Relaxed structures from a DFT study of Ta on Ti's site at the coherent twin boundary through the cations on (111) in TiN (Fm-3m)

They can include metastable forms and reference structures, such as a clean host or a free molecule. Learned potentials proposed many of the starting structures, and made any amorphous part.

A guest at one site (N126TaTi125), relaxed in r2SCAN:
252
Lattice="8.9782 0 0 -4.4891 7.7754 0 0 0 34.3876" pbc="T T T"
Ti 5.985 3.456 1.15
Ta 1.496 0.864 1.154
Ti 4.512 0.864 1.151
Ti 7.459 0.864 1.151
Ti -0.011 3.476 1.151
Ti 3.004 3.476 1.151
Ti -1.485 6.028 1.151
Ti 1.496 6.048 1.157
Ti 4.477 6.028 1.151
N -0.014 1.736 2.382
N 3.006 1.736 2.382
N 5.985 1.73 2.375
N -1.498 4.319 2.375
N 1.496 4.319 2.372
N 4.491 4.319 2.375
N -2.993 6.896 2.382
N 0 6.912 2.372
N 2.993 6.912 2.372
Ti -1.49 2.588 3.584
Ti 1.496 2.605 3.607
Ti 4.483 2.588 3.584
Ti -2.993 5.19 3.584
Ti 0.002 5.185 3.589
Ti 2.991 5.185 3.589
Ti -1.485 7.769 3.607
Ti 1.496 7.774 3.589
Ti 4.478 7.769 3.607
N 1.496 0.864 4.828
N 4.492 0.864 4.831
N 7.479 0.864 4.831
N -0.002 3.458 4.831
N 2.995 3.458 4.831
N 5.985 3.456 4.824
N -1.495 6.045 4.831
N 1.496 6.048 4.829
N 4.488 6.045 4.831
Ti 0.001 1.727 6.048
Ti 2.992 1.727 6.048
Ti 5.985 1.725 6.049
Ti -1.494 4.321 6.049
Ti 1.496 4.32 6.049
Ti 4.487 4.321 6.049
Ti -2.993 6.913 6.048
Ti 0 6.911 6.049
Ti 2.993 6.911 6.049
N 0 0 7.238
N 2.993 0 7.238
N 5.985 -0.001 7.238
N -1.497 2.592 7.237
N 1.496 2.592 7.238
N 4.49 2.592 7.237
N -2.993 5.183 7.237
N 0.001 5.184 7.238
N 2.992 5.184 7.238
Ti 1.496 0.864 8.531
Ti 4.489 0.864 8.531
Ti 7.482 0.864 8.531
Ti 0 3.456 8.531
Ti 2.993 3.456 8.531
Ti 5.985 3.456 8.531
Ti -1.497 6.047 8.531
Ti 1.496 6.048 8.531
Ti 4.489 6.047 8.531
N 0 0 9.824
N 2.993 0 9.824
N 5.985 0 9.825
N -1.497 2.592 9.824
N 1.496 2.592 9.824
N 4.489 2.592 9.824
N -2.993 5.183 9.824
N 0 5.184 9.825
N 2.993 5.184 9.825
Ti 0 1.728 11.012
Ti 2.993 1.728 11.012
Ti 5.985 1.728 11.011
Ti -1.496 4.32 11.011
Ti 1.496 4.319 11.011
Ti 4.489 4.32 11.011
Ti -2.993 6.912 11.012
Ti 0 6.912 11.011
Ti 2.993 6.912 11.011
N 1.496 0.864 12.232
N 4.489 0.864 12.231
N 7.482 0.864 12.231
N 0 3.456 12.231
N 2.993 3.456 12.231
N 5.985 3.456 12.231
N -1.496 6.048 12.231
N 1.496 6.048 12.232
N 4.489 6.048 12.231
Ti 0 0 13.469
Ti 2.993 0 13.469
Ti 5.985 0 13.469
Ti -1.496 2.592 13.469
Ti 1.496 2.592 13.469
Ti 4.489 2.592 13.469
Ti -2.993 5.184 13.469
Ti 0 5.183 13.469
Ti 2.993 5.183 13.469
N 0 1.728 14.682
N 2.993 1.728 14.682
N 5.985 1.728 14.682
N -1.496 4.32 14.682
N 1.496 4.32 14.682
N 4.489 4.32 14.682
N -2.993 6.911 14.682
N 0 6.911 14.682
N 2.993 6.911 14.682
Ti 1.496 0.864 15.898
Ti 4.489 0.864 15.898
Ti 7.482 0.864 15.898
Ti 0 3.456 15.898
Ti 2.993 3.456 15.898
Ti 5.985 3.456 15.897
Ti -1.496 6.048 15.898
Ti 1.496 6.048 15.897
Ti 4.489 6.048 15.898
N 0 0 17.122
N 2.993 0 17.122
N 5.985 0 17.122
N -1.496 2.592 17.122
N 1.496 2.592 17.122
N 4.489 2.592 17.122
N -2.993 5.184 17.122
N 0 5.184 17.122
N 2.993 5.184 17.122
Ti 0 1.728 18.346
Ti 2.993 1.728 18.346
Ti 5.985 1.728 18.346
Ti -1.496 4.32 18.346
Ti 1.496 4.32 18.346
Ti 4.489 4.32 18.346
Ti -2.993 6.911 18.346
Ti 0 6.911 18.346
Ti 2.993 6.911 18.346
N 1.496 0.864 19.561
N 4.489 0.864 19.561
N 7.482 0.864 19.561
N 0 3.456 19.561
N 2.993 3.456 19.561
N 5.985 3.456 19.561
N -1.496 6.047 19.561
N 1.496 6.048 19.561
N 4.489 6.047 19.561
Ti 0 0 20.775
Ti 2.993 0 20.775
Ti 5.985 0 20.775
Ti -1.496 2.592 20.775
Ti 1.496 2.592 20.775
Ti 4.489 2.592 20.775
Ti -2.993 5.183 20.775
Ti 0 5.184 20.775
Ti 2.993 5.184 20.775
N 0 1.728 22.012
N 2.993 1.728 22.012
N 5.985 1.728 22.012
N -1.496 4.32 22.012
N 1.496 4.32 22.012
N 4.489 4.32 22.012
N -2.993 6.911 22.012
N 0 6.911 22.012
N 2.993 6.911 22.012
Ti 1.496 0.864 23.232
Ti 4.489 0.864 23.232
Ti 7.482 0.864 23.232
Ti 0 3.456 23.232
Ti 2.993 3.456 23.232
Ti 5.985 3.456 23.232
Ti -1.496 6.048 23.232
Ti 1.496 6.048 23.232
Ti 4.489 6.048 23.232
N 0 0 24.419
N 2.993 0 24.419
N 5.985 0 24.42
N -1.496 2.592 24.42
N 1.496 2.592 24.419
N 4.489 2.592 24.42
N -2.993 5.184 24.42
N 0 5.184 24.42
N 2.993 5.184 24.42
Ti 0 1.728 25.713
Ti 2.993 1.728 25.713
Ti 5.985 1.728 25.713
Ti -1.496 4.32 25.713
Ti 1.496 4.319 25.713
Ti 4.489 4.32 25.713
Ti -2.993 6.911 25.713
Ti 0 6.912 25.713
Ti 2.993 6.912 25.713
N 0 0 27.006
N 2.992 0 27.006
N 5.985 0 27.006
N -1.496 2.592 27.007
N 1.496 2.591 27.006
N 4.489 2.592 27.007
N -2.993 5.184 27.007
N 0 5.184 27.006
N 2.993 5.184 27.006
Ti 1.496 0.864 28.195
Ti 4.489 0.863 28.195
Ti 7.482 0.863 28.195
Ti 0.001 3.456 28.195
Ti 2.992 3.456 28.195
Ti 5.985 3.456 28.194
Ti -1.496 6.048 28.195
Ti 1.496 6.048 28.193
Ti 4.488 6.048 28.195
N -0.001 1.728 29.413
N 2.994 1.728 29.413
N 5.985 1.729 29.414
N -1.497 4.319 29.414
N 1.496 4.321 29.415
N 4.49 4.319 29.414
N -2.993 6.911 29.413
N 0.001 6.911 29.415
N 2.992 6.911 29.415
Ti 0.002 0.001 30.651
Ti 2.991 0.001 30.651
Ti 5.985 0.002 30.652
Ti -1.497 2.592 30.65
Ti 1.496 2.589 30.651
Ti 4.489 2.592 30.65
Ti -2.993 5.183 30.65
Ti -0.001 5.183 30.652
Ti 2.994 5.183 30.652
N 1.496 0.864 31.867
N 4.492 0.863 31.864
N 7.479 0.863 31.864
N -0.001 3.459 31.864
N 2.994 3.459 31.864
N 5.985 3.456 31.866
N -1.494 6.045 31.864
N 1.496 6.048 31.87
N 4.487 6.045 31.864
Ti -0.011 1.734 33.064
Ti 3.004 1.734 33.064
Ti 5.985 1.731 33.086
Ti -1.499 4.318 33.086
Ti 1.496 4.316 33.091
Ti 4.492 4.318 33.086
Ti -2.993 6.899 33.064
Ti -0.003 6.913 33.091
Ti 2.996 6.913 33.091
N -1.496 2.591 34.312
N 1.496 2.604 34.302
N 4.488 2.591 34.312
N -2.993 5.184 34.312
N 0.001 5.184 34.31
N 2.992 5.184 34.31
N -1.486 7.769 34.302
N 1.496 7.774 34.31
N 4.478 7.769 34.302
